Relaxed structures from a DFT study of these cases:
- the vacancy left by removing a top Ga atom (originally bonded to 5 F) and 3 F on GaF3(01-12) at its fivefold site
- the reaction Ga* + 3 F* + 2 Hhfac(g) → Ga vacancy + GaF(hfac)2(g) + 2 HF(g) at a top Ga atom (originally bonded to 5 F) on GaF3(01-12) at its fivefold site
- the reaction Ga(hfac)* + F* + Hhfac(g) → Ga(hfac)2* + HF(g) at a top Ga atom (originally bonded to 5 F) on GaF3(01-12) at its fivefold site
- a top Ga atom (originally bonded to 5 F) carrying 2 hfac (the surface has 2 F fewer) on GaF3(01-12) at its fivefold site
- a top Ga atom (originally bonded to 5 F) carrying 1 hfac (the surface has 1 F fewer) on GaF3(01-12) at its fivefold site
- the etch reaction GaF3(s) + 2 Hhfac(g) → GaF(hfac)2(g) + 2 HF(g) of bulk GaF3 (R-3c)
- the reaction Ga* + 3 F* → Ga vacancy + GaF3(g) at a top Ga atom (originally bonded to 5 F) on GaF3(01-12) at its fivefold site
- the reaction Ga(hfac)2* + F* → Ga vacancy + GaF(hfac)2(g) at a top Ga atom (originally bonded to 5 F) on GaF3(01-12) at its fivefold site

They can include metastable forms and reference structures, such as a clean host or a free molecule. Learned potentials proposed many of the starting structures, and made any amorphous part.

A slab (C10F154Ga48H2O4), relaxed in r2SCAN+rVV10 with the first 56 atoms held:
218
Lattice="14.2072 0 0 0.9766 14.1736 0 0 0 30" pbc="T T F"
F 6.819 0.623 6
F 13.922 0.623 6
F 3.511 4.167 6.001
F 10.614 4.166 6
F 7.306 7.71 6
F 14.411 7.71 6
F 3.999 11.253 6
F 11.103 11.253 6
F 2.131 0.551 7.268
F 9.235 0.551 7.268
F 4.355 1.89 7.332
F 11.459 1.89 7.331
F 5.927 4.095 7.269
F 13.031 4.095 7.268
F 1.047 5.433 7.332
F 8.151 5.433 7.331
F 2.62 7.638 7.269
F 9.723 7.638 7.268
F 4.843 8.977 7.332
F 11.947 8.977 7.331
F 6.415 11.182 7.269
F 13.519 11.181 7.269
F 1.536 12.52 7.332
F 8.639 12.52 7.331
Ga 0.254 0.226 7.605
Ga 7.357 0.226 7.605
Ga 4.05 3.77 7.606
Ga 11.153 3.77 7.605
Ga 0.742 7.313 7.606
Ga 7.846 7.313 7.605
Ga 4.538 10.857 7.606
Ga 11.642 10.857 7.605
Ga 3.792 0.278 8.02
Ga 10.896 0.278 8.02
Ga 0.484 3.821 8.02
Ga 7.588 3.821 8.02
Ga 4.28 7.365 8.02
Ga 11.384 7.365 8.02
Ga 0.973 10.908 8.02
Ga 8.076 10.908 8.02
F 7.137 2.047 8.249
F 14.241 2.047 8.249
F 2.252 3.317 8.225
F 9.355 3.317 8.225
F 3.829 5.591 8.25
F 10.933 5.591 8.249
F 6.048 6.86 8.226
F 13.151 6.86 8.225
F 7.626 9.134 8.249
F 14.729 9.134 8.25
F 2.74 10.403 8.226
F 9.844 10.403 8.225
F 4.318 12.678 8.249
F 11.421 12.678 8.249
F 6.536 13.947 8.225
F 13.639 13.947 8.225
F 4.577 3.436 9.458
F 11.683 3.44 9.46
F 1.218 7.029 9.528
F 8.363 6.985 9.454
F 5.065 10.531 9.462
F 12.145 10.561 9.488
F 1.76 14.075 9.461
F 8.858 14.08 9.465
F 3.417 0.885 9.708
F 10.521 0.877 9.709
F 7.217 4.42 9.711
F 14.311 4.418 9.71
F 3.885 7.97 9.704
F 11.028 7.973 9.701
F 7.71 11.516 9.709
F 14.82 11.496 9.715
F 12.881 0.895 10.849
F 6.242 7.963 10.82
F 2.956 11.513 10.844
F 5.772 0.893 10.856
F 1.024 2.242 10.867
F 8.12 2.247 10.874
F 2.46 4.42 10.859
F 9.573 4.429 10.859
F 4.808 5.782 10.851
F 11.924 5.778 10.855
F 13.373 7.987 10.949
F 8.599 9.33 10.868
F 10.057 11.536 10.899
F 5.297 12.876 10.865
F 12.407 12.874 10.892
F 1.506 9.304 10.984
Ga 0.472 0.467 11.209
Ga 7.578 0.467 11.216
Ga 4.271 4.009 11.198
Ga 11.378 4.006 11.207
Ga 8.047 7.556 11.2
Ga 4.754 11.096 11.212
Ga 11.859 11.097 11.276
Ga 0.948 7.547 11.355
Ga 4.031 0.473 11.469
Ga 11.135 0.471 11.473
Ga 0.718 4.009 11.468
Ga 7.831 4.019 11.48
Ga 4.503 7.559 11.458
Ga 11.609 7.553 11.466
Ga 1.211 11.105 11.483
Ga 8.313 11.107 11.478
F 2.222 0.062 11.83
F 9.323 0.061 11.834
F 3.74 2.303 11.837
F 10.836 2.302 11.822
F 6.017 3.6 11.828
F 13.123 3.591 11.843
F 7.521 5.842 11.835
F 9.797 7.095 11.758
F 4.231 9.385 11.841
F 11.284 9.372 11.806
F 6.501 10.686 11.819
F 13.621 10.662 11.818
F 0.919 12.94 11.833
F 8.007 12.94 11.838
F 0.41 5.813 11.87
F 2.716 7.108 11.851
F 0.121 1.128 12.979
F 7.21 1.118 12.981
F 3.891 4.649 12.963
F 11.045 4.631 12.985
F 7.616 8.181 12.951
F 4.407 11.742 12.984
F 11.557 11.708 13.049
F 4.57 0.13 13.227
F 11.703 0.168 13.218
F 8.399 3.694 13.236
F 5.048 7.199 13.208
F 12.185 7.157 13.203
F 0.611 8.045 13.22
F 1.826 10.797 13.207
F 8.823 10.757 13.231
F 1.207 3.67 13.253
F 9.984 8.17 14.098
F 12.348 9.483 14.237
F 13.93 11.739 14.318
F 4.93 2.433 14.431
F 11.974 2.462 14.426
F 6.318 4.602 14.389
F 2.11 13.107 14.429
F 2.504 1.071 14.472
F 9.598 1.06 14.455
F 1.347 5.955 14.539
F 8.667 6.004 14.52
F 2.959 8.064 14.488
F 5.324 9.519 14.499
F 6.765 11.639 14.475
F 9.147 13.081 14.456
Ga 4.54 4.222 14.612
Ga 8.252 7.805 14.631
Ga 0.705 0.71 14.656
Ga 7.803 0.7 14.66
Ga 11.557 4.238 14.693
Ga 4.965 11.333 14.676
F 13.386 4.555 14.833
Ga 12.166 11.291 14.792
Ga 11.687 7.849 14.938
Ga 4.753 7.744 15.045
Ga 1.159 7.774 15.029
Ga 1.471 11.375 15.027
Ga 4.319 0.678 15.077
Ga 11.407 0.684 15.07
Ga 1.034 4.181 15.112
Ga 8.09 4.229 15.094
Ga 8.596 11.308 15.088
F 2.889 3.724 15.293
F 11.287 5.966 15.265
F 6.611 7.323 15.321
F 10.415 10.885 15.325
F 6.162 0.237 15.363
F 13.282 0.258 15.36
F 7.621 2.378 15.415
F 9.931 3.779 15.417
F 4.311 5.867 15.407
F 8.131 9.444 15.443
F 0.956 9.588 15.362
F 3.328 10.896 15.379
F 4.814 13.02 15.432
F 11.902 13.057 15.376
F 0.53 2.382 15.455
O 13.45 7.635 15.888
F 10.891 8.258 16.467
O 12.83 10.686 16.487
F 4.006 1.291 16.677
F 11.121 1.313 16.672
F 7.662 4.751 16.699
F 4.505 8.187 16.724
F 1.183 11.941 16.662
F 8.225 11.871 16.696
O 1.713 7.454 16.824
O 1.102 4.734 16.895
C 13.318 7.792 17.208
F 12.795 5.447 17.312
C 13.218 10.281 17.58
C 2.019 4.738 17.786
C 2.412 7.144 17.814
F 1.743 2.385 17.895
C 13.404 8.924 17.959
C 12.991 6.536 18.052
C 2.705 5.843 18.245
F 2.677 9.485 18.183
F 13.187 12.549 18.283
C 2.235 3.424 18.56
C 13.337 11.315 18.725
F 3.53 3.218 18.806
F 11.891 6.746 18.774
C 2.753 8.304 18.777
F 13.992 6.283 18.915
H 13.435 8.764 19.031
H 3.369 5.722 19.089
F 14.51 11.192 19.348
F 3.937 8.157 19.359
F 12.363 11.058 19.62
F 1.594 3.505 19.74
F 1.811 8.278 19.754

A slab (C10F154Ga48H2O4), relaxed in r2SCAN+rVV10 with the first 56 atoms held:
218
Lattice="14.2072 0 0 0.9766 14.1736 0 0 0 30" pbc="T T F"
F 6.819 0.623 6
F 13.922 0.623 6
F 3.511 4.167 6.001
F 10.614 4.166 6
F 7.306 7.71 6
F 14.411 7.71 6
F 3.999 11.253 6
F 11.103 11.253 6
F 2.131 0.551 7.268
F 9.235 0.551 7.268
F 4.355 1.89 7.332
F 11.459 1.89 7.331
F 5.927 4.095 7.269
F 13.031 4.095 7.268
F 1.047 5.433 7.332
F 8.151 5.433 7.331
F 2.62 7.638 7.269
F 9.723 7.638 7.268
F 4.843 8.977 7.332
F 11.947 8.977 7.331
F 6.415 11.182 7.269
F 13.519 11.181 7.269
F 1.536 12.52 7.332
F 8.639 12.52 7.331
Ga 0.254 0.226 7.605
Ga 7.357 0.226 7.605
Ga 4.05 3.77 7.606
Ga 11.153 3.77 7.605
Ga 0.742 7.313 7.606
Ga 7.846 7.313 7.605
Ga 4.538 10.857 7.606
Ga 11.642 10.857 7.605
Ga 3.792 0.278 8.02
Ga 10.896 0.278 8.02
Ga 0.484 3.821 8.02
Ga 7.588 3.821 8.02
Ga 4.28 7.365 8.02
Ga 11.384 7.365 8.02
Ga 0.973 10.908 8.02
Ga 8.076 10.908 8.02
F 7.137 2.047 8.249
F 14.241 2.047 8.249
F 2.252 3.317 8.225
F 9.355 3.317 8.225
F 3.829 5.591 8.25
F 10.933 5.591 8.249
F 6.048 6.86 8.226
F 13.151 6.86 8.225
F 7.626 9.134 8.249
F 14.729 9.134 8.25
F 2.74 10.403 8.226
F 9.844 10.403 8.225
F 4.318 12.678 8.249
F 11.421 12.678 8.249
F 6.536 13.947 8.225
F 13.639 13.947 8.225
F 8.374 6.962 9.441
F 4.577 3.435 9.456
F 11.681 3.439 9.461
F 1.218 7.031 9.53
F 5.026 10.557 9.482
F 12.152 10.564 9.494
F 1.754 14.078 9.464
F 8.864 14.085 9.46
F 3.419 0.876 9.711
F 10.518 0.875 9.71
F 7.215 4.41 9.714
F 14.306 4.418 9.71
F 3.88 7.964 9.703
F 11.041 7.97 9.705
F 7.717 11.548 9.687
F 14.828 11.489 9.723
F 12.872 0.896 10.848
F 4.81 5.779 10.845
F 6.248 7.939 10.8
F 8.632 9.307 10.813
F 5.774 0.886 10.864
F 1.015 2.245 10.874
F 8.11 2.236 10.897
F 2.453 4.424 10.855
F 9.569 4.419 10.865
F 11.928 5.777 10.864
F 2.955 11.526 10.893
F 10.07 11.524 10.873
F 5.307 12.872 10.916
F 12.405 12.871 10.911
F 13.379 7.988 10.96
F 1.504 9.31 10.998
Ga 0.465 0.467 11.212
Ga 7.576 0.454 11.214
Ga 4.265 4.011 11.194
Ga 11.376 4.005 11.208
Ga 8.054 7.549 11.175
Ga 4.752 11.092 11.277
Ga 11.86 11.094 11.289
Ga 0.956 7.55 11.356
Ga 8.315 11.081 11.426
Ga 4.024 0.473 11.476
Ga 11.131 0.471 11.473
Ga 0.713 4.014 11.469
Ga 7.824 4.013 11.484
Ga 4.508 7.556 11.452
Ga 11.616 7.551 11.475
Ga 1.21 11.112 11.501
F 6.524 10.578 11.696
F 2.211 0.067 11.833
F 9.323 0.06 11.838
F 3.729 2.312 11.826
F 10.835 2.302 11.827
F 6.009 3.602 11.835
F 13.118 3.595 11.849
F 7.529 5.838 11.835
F 9.803 7.087 11.751
F 4.216 9.362 11.846
F 11.293 9.369 11.818
F 13.617 10.674 11.844
F 0.904 12.947 11.843
F 8.054 12.916 11.817
F 0.409 5.818 11.874
F 2.72 7.099 11.853
F 7.631 8.186 12.922
F 0.084 1.134 12.98
F 7.191 1.053 13.009
F 11.038 4.635 12.986
F 3.882 4.674 12.953
F 4.462 11.663 13.058
F 11.527 11.707 13.077
F 4.562 0.197 13.235
F 11.676 0.164 13.229
F 8.378 3.658 13.24
F 5.075 7.211 13.203
F 12.201 7.17 13.219
F 0.624 8.058 13.227
F 8.904 10.699 13.153
F 1.811 10.808 13.233
F 1.195 3.675 13.258
F 6.839 11.841 13.855
F 9.996 8.125 14.09
F 12.236 9.513 14.298
F 9.532 0.997 14.449
F 2.456 1.113 14.422
F 4.915 2.489 14.428
F 11.954 2.453 14.42
F 6.321 4.625 14.399
F 8.691 5.964 14.448
F 13.898 11.684 14.44
F 1.341 5.965 14.54
F 2.994 8.095 14.472
F 5.47 9.545 14.487
F 2.084 13.131 14.459
Ga 4.531 4.279 14.608
Ga 8.265 7.752 14.586
Ga 0.664 0.726 14.659
Ga 7.736 0.732 14.714
Ga 11.551 4.231 14.69
F 13.377 4.554 14.839
Ga 12.075 11.303 14.842
Ga 5.23 11.385 14.79
F 8.981 13.07 14.847
Ga 8.347 11.254 14.913
Ga 1.199 7.789 15.02
Ga 4.796 7.807 15.023
Ga 11.682 7.828 14.963
Ga 11.37 0.685 15.068
Ga 4.25 0.758 15.069
Ga 1.027 4.191 15.115
Ga 8.091 4.238 15.09
Ga 1.555 11.367 15.054
F 2.883 3.768 15.29
F 11.28 5.951 15.281
F 6.643 7.296 15.31
F 13.241 0.276 15.377
F 6.09 0.357 15.446
F 9.928 3.761 15.409
F 4.317 5.918 15.4
F 8.168 9.404 15.382
F 1.006 9.586 15.398
F 3.465 10.96 15.359
F 10.191 11.003 15.385
F 4.864 13.099 15.406
F 11.839 13.069 15.398
F 0.515 2.392 15.472
F 7.617 2.41 15.462
O 13.445 7.665 15.889
F 6.843 11.361 16.099
F 10.867 8.243 16.484
O 12.675 10.744 16.571
F 11.047 1.324 16.659
F 3.883 1.385 16.656
F 7.71 4.815 16.69
F 4.545 8.229 16.704
F 1.238 11.895 16.697
O 1.728 7.427 16.812
O 1.088 4.719 16.907
C 13.329 7.829 17.207
F 12.802 5.489 17.33
C 13.199 10.322 17.602
C 1.997 4.725 17.804
C 2.429 7.124 17.803
F 1.647 2.384 17.983
C 13.431 8.964 17.951
C 13.013 6.578 18.063
C 2.708 5.824 18.245
F 2.697 9.466 18.164
F 13.282 12.586 18.323
C 2.17 3.427 18.617
C 13.401 11.342 18.749
F 11.922 6.795 18.799
C 2.78 8.288 18.758
F 3.457 3.189 18.877
F 14.022 6.323 18.916
H 13.513 8.802 19.02
H 3.361 5.704 19.097
F 3.97 8.14 19.33
F 14.581 11.172 19.341
F 1.849 8.264 19.747
F 12.439 11.113 19.67
F 1.527 3.565 19.791
